Relaxed point defects in AlNSiC (P3m1)

Each is one defect in a periodic cell, named by the atoms that it adds and removes. Nearby atoms may have rearranged, and its site needn't be the most stable one. Unless it was free, the lattice is the bulk crystal's, which may come from another functional.

One N vacancy (Al24C24N23Si24, net moment 1 μB), relaxed in r2SCAN:
95
Lattice="0 0 10.0632 9.2641 5.3486 0 -9.2641 5.3486 0" pbc="T T T"
Al 0 0 0.031
Al -4.635 2.676 0.002
Al 4.635 2.676 0.002
Al -3.088 5.349 0.004
Al 0 5.345 0.002
Al 3.088 5.349 0.004
N 0 1.805 0.644
N -7.701 4.446 0.644
N 7.701 4.446 0.644
N -3.09 1.784 0.671
N 3.09 1.784 0.671
N -4.631 4.458 0.673
N -1.546 4.458 0.673
N 1.546 4.458 0.673
N 4.631 4.458 0.673
N -3.088 7.13 0.673
N 0 7.129 0.671
N 3.088 7.13 0.673
Al 0 1.708 2.504
Al -3.084 1.78 2.528
Al 3.084 1.78 2.528
Al -1.539 4.444 2.53
Al 1.539 4.444 2.53
Al -7.785 4.495 2.504
Al -4.646 4.459 2.53
Al 4.646 4.459 2.53
Al 7.785 4.495 2.504
Al -3.079 7.143 2.53
Al 0 7.137 2.528
Al 3.079 7.143 2.53
N -1.525 2.643 3.176
N 1.525 2.643 3.176
N -4.631 2.674 3.173
N 4.631 2.674 3.173
N -6.213 5.347 3.176
N -3.088 5.349 3.17
N 0 5.349 3.173
N 3.088 5.349 3.17
N 6.213 5.347 3.176
N -1.527 8.055 3.176
N 1.527 8.055 3.176
Si 0 0 5.041
Si -4.632 2.674 4.981
Si -1.539 2.668 4.987
Si 1.539 2.668 4.987
Si 4.632 2.674 4.981
Si -6.184 5.348 4.987
Si -3.088 5.349 4.979
Si 0 5.349 4.981
Si 3.088 5.349 4.979
Si 6.184 5.348 4.987
Si -1.541 8.03 4.987
Si 1.541 8.03 4.987
C -3.088 1.783 5.545
C 3.088 1.783 5.545
C -4.633 4.459 5.539
C -1.545 4.456 5.539
C 1.545 4.456 5.539
C 4.633 4.459 5.539
C -3.086 7.131 5.539
C 0 7.132 5.545
C 3.086 7.131 5.539
C 0 1.797 5.576
C -7.708 4.45 5.576
C 7.708 4.45 5.576
Si -3.09 1.784 7.495
Si 0 1.784 7.518
Si 3.09 1.784 7.495
Si -7.719 4.457 7.518
Si -4.632 4.459 7.492
Si -1.545 4.456 7.492
Si 1.545 4.456 7.492
Si 4.632 4.459 7.492
Si 7.719 4.457 7.518
Si -3.087 7.131 7.492
Si 0 7.129 7.495
Si 3.087 7.131 7.492
C 0 0 8.083
C -4.635 2.676 8.061
C -1.55 2.677 8.065
C 1.55 2.677 8.065
C 4.635 2.676 8.061
C -3.088 5.349 8.061
C 0 5.345 8.061
C 3.088 5.349 8.061
C -6.171 5.353 8.065
C 6.171 5.353 8.065
C -1.543 8.016 8.065
C 1.543 8.016 8.065
Al -1.551 2.681 10.06
Al 1.551 2.681 10.06
Al -6.167 5.351 10.06
Al 6.167 5.351 10.06
Al -1.546 8.014 10.06
Al 1.546 8.014 10.06
